Relaxed structures: Sc3Ru3BP2

The amount of Cu in Sc3Ru3BP2 was varied, by putting it in place of one Ru atom in cells of 27 and 18 atoms. In each cell the atoms and the lattice relaxed.

Sc3Ru3BP2 (P-62m), relaxed in r2SCAN+SOC:
{"group": "P-62m", "cell": {"a": 6.567, "c": 3.399}, "sites": [["B", "1a", 0, 0, 0], ["P", "2d", "1/3", "2/3", 0.5], ["Ru", "3g", 0, 0.2386, 0.5], ["Sc", "3f", 0, 0.607, 0]]}

Sc3Ru3BP2 (P-62m), relaxed in HSE06:
{"group": "P-62m", "cell": {"a": 6.582, "c": 3.337}, "sites": [["B", "1a", 0, 0, 0], ["P", "2d", "1/3", "2/3", 0.5], ["Ru", "3g", 0, 0.2399, 0.5], ["Sc", "3f", 0, 0.6065, 0]]}

Cu substituting for Ru in Sc3Ru3BP2 (P-62m), 11.1% Cu, relaxed in r2SCAN:
27
Lattice="-3.2721 -5.6611 3.4355 6.5387 0.0031 3.4355 -3.2673 5.6591 3.4367" pbc="T T T"
Ru -0.791 -1.314 1.708
Ru 1.534 0.028 1.708
Cu -0.766 1.327 1.714
Sc -1.983 -3.434 3.42
Sc 1.279 -2.215 3.444
Sc 3.966 0 3.42
Sc -1.983 3.435 3.441
Sc -2.565 0.002 3.452
B -0.005 0.009 3.5
Sc 1.281 2.223 3.452
P -0.008 -3.774 5.15
P 3.272 -1.88 5.15
P -3.26 -1.891 5.155
Ru -0.777 -1.363 5.174
Ru 1.569 -0.008 5.174
Ru -0.774 1.341 5.199
P -3.255 1.895 5.161
P 3.267 1.878 5.155
P -0.014 3.766 5.161
Sc 1.292 -2.238 6.859
Sc -2.58 -0.001 6.874
B -0.004 0.007 6.875
Sc 1.291 2.234 6.874
Ru -0.777 1.345 8.545
Ru -0.78 -1.366 8.578
Ru 1.573 -0.007 8.578
B -0.008 0.014 10.235

Cu substituting for Ru in Sc3Ru3BP2 (P-62m), 11.1% Cu, relaxed in PBEsol:
27
Lattice="-3.2482 -5.6218 3.3963 6.4927 0.0021 3.3963 -3.2451 5.6207 3.3974" pbc="T T T"
Ru -0.788 -1.312 1.689
Ru 1.531 0.026 1.689
Cu -0.764 1.323 1.688
Sc -1.964 -3.402 3.383
Sc 1.275 -2.209 3.403
Sc -2.557 0.006 3.405
B -0.005 0.008 3.441
Sc 3.928 0 3.383
Sc 1.273 2.217 3.405
Sc -1.961 3.397 3.4
P -0.007 -3.747 5.091
P -3.235 -1.864 5.094
P 3.248 -1.867 5.091
Ru -0.772 -1.352 5.109
Ru 1.557 -0.007 5.109
Ru -0.769 1.332 5.137
P -3.229 1.877 5.104
P 3.231 1.869 5.094
P -0.011 3.735 5.104
Sc 1.289 -2.233 6.784
Sc -2.571 -0.002 6.799
B -0.001 0.002 6.801
Sc 1.287 2.225 6.799
Ru -0.777 -1.355 8.486
Ru 1.562 -0.005 8.486
Ru -0.774 1.34 8.454
B -0.006 0.01 10.138

Cu substituting for Ru in Sc3Ru3BP2 (P-62m), 11.1% Cu, relaxed in r2SCAN+SOC:
27
Lattice="-3.271 -5.6567 3.4414 6.5344 0.0044 3.4414 -3.264 5.6534 3.4425" pbc="T T T"
Ru -0.787 -1.309 1.71
Ru 1.528 0.027 1.71
Cu -0.768 1.33 1.719
Sc -1.982 -3.432 3.424
Sc 3.963 0.001 3.424
Sc -1.982 3.432 3.448
Sc 1.278 -2.214 3.451
Sc -2.563 0 3.46
B -0.005 0.008 3.512
Sc 1.281 2.22 3.46
P -0.01 -3.771 5.159
P -3.258 -1.893 5.165
P 3.27 -1.877 5.159
Ru -0.777 -1.362 5.185
Ru 1.568 -0.008 5.185
Ru -0.774 1.341 5.208
P -3.254 1.894 5.17
P 3.268 1.875 5.165
P -0.013 3.765 5.17
Sc 1.291 -2.236 6.869
Sc -2.579 -0.001 6.884
B -0.004 0.007 6.885
Sc 1.29 2.233 6.884
Ru -0.778 -1.366 8.59
Ru 1.572 -0.009 8.59
Ru -0.776 1.344 8.558
B -0.008 0.013 10.247

Cu substituting for Ru in Sc3Ru3BP2 (P-62m), 11.1% Cu, relaxed in HSE06:
27
Lattice="-3.2788 -5.684 3.3664 6.5619 -0.0025 3.3664 -3.2834 5.687 3.3669" pbc="T T T"
Ru -0.809 -1.352 1.677
Ru 1.576 0.025 1.677
Cu -0.76 1.316 1.663
Sc -1.992 -3.447 3.354
Sc 1.282 -2.22 3.368
Sc -2.566 0.016 3.372
B -0.011 0.019 3.415
Sc 3.982 0.001 3.354
Sc 1.269 2.23 3.372
Sc -1.992 3.45 3.371
P -0.001 -3.788 5.046
P -3.27 -1.877 5.048
P 3.281 -1.893 5.046
P 3.26 1.894 5.048
Ru -0.784 -1.373 5.06
Ru 1.581 -0.008 5.06
Ru -0.775 1.342 5.098
P -3.255 1.897 5.057
P -0.015 3.768 5.057
Sc 1.296 -2.244 6.727
Sc -2.583 0 6.742
B -0.01 0.017 6.743
Sc 1.291 2.237 6.742
Ru -0.793 -1.376 8.416
Ru 1.588 -0.001 8.416
Ru -0.781 1.353 8.377
B -0.012 0.021 10.037

Cu substituting for Ru in Sc3Ru3BP2 (P-62m), 16.7% Cu, relaxed in r2SCAN:
{"group": "Amm2", "cell": {"a": 6.907, "b": 11.305, "c": 6.52}, "sites": [["B", "4c", 0.2582, 0, 0.0017], ["Cu", "2a", 0, 0, 0.768], ["P", "4d", 0, 0.1669, 0.497], ["P", "4e", 0.5, 0.1658, 0.5012], ["Ru", "2b", 0.5, 0, 0.7618], ["Ru", "4d", 0, 0.1192, 0.1145], ["Ru", "4e", 0.5, 0.12, 0.1206], ["Sc", "4c", 0.2509, 0, 0.3948], ["Sc", "8f", 0.2514, 0.1969, 0.8026]]}

Cu substituting for Ru in Sc3Ru3BP2 (P-62m), 16.7% Cu, relaxed in PBEsol:
{"group": "Amm2", "cell": {"a": 6.841, "b": 11.218, "c": 6.469}, "sites": [["B", "4c", 0.2563, 0, 0.0022], ["Cu", "2a", 0, 0, 0.7665], ["P", "4d", 0, 0.1676, 0.4965], ["P", "4e", 0.5, 0.1658, 0.5011], ["Ru", "2b", 0.5, 0, 0.7616], ["Ru", "4d", 0, 0.1193, 0.1151], ["Ru", "4e", 0.5, 0.1201, 0.1206], ["Sc", "4c", 0.2503, 0, 0.3969], ["Sc", "8f", 0.2512, 0.1975, 0.8018]]}

Cu substituting for Ru in Sc3Ru3BP2 (P-62m), 16.7% Cu, relaxed in r2SCAN+SOC:
{"group": "Amm2", "cell": {"a": 6.911, "b": 11.301, "c": 6.519}, "sites": [["B", "4c", 0.2583, 0, 0.0017], ["Cu", "2a", 0, 0, 0.768], ["P", "4d", 0, 0.167, 0.4969], ["P", "4e", 0.5, 0.1658, 0.5013], ["Ru", "2b", 0.5, 0, 0.7618], ["Ru", "4d", 0, 0.1192, 0.1145], ["Ru", "4e", 0.5, 0.12, 0.1207], ["Sc", "4c", 0.2509, 0, 0.3949], ["Sc", "8f", 0.2514, 0.1969, 0.8026]]}

Cu substituting for Ru in Sc3Ru3BP2 (P-62m), 16.7% Cu, relaxed in HSE06:
{"group": "Amm2", "cell": {"a": 6.86, "b": 11.286, "c": 6.518}, "sites": [["B", "4c", 0.239, 0, 0.003], ["Cu", "2b", 0.5, 0, 0.7658], ["P", "4d", 0, 0.1656, 0.5015], ["P", "4e", 0.5, 0.167, 0.4962], ["Ru", "2a", 0, 0, 0.762], ["Ru", "4d", 0, 0.1204, 0.1213], ["Ru", "4e", 0.5, 0.1196, 0.1147], ["Sc", "4c", 0.249, 0, 0.3941], ["Sc", "8f", 0.2484, 0.1966, 0.8027]]}
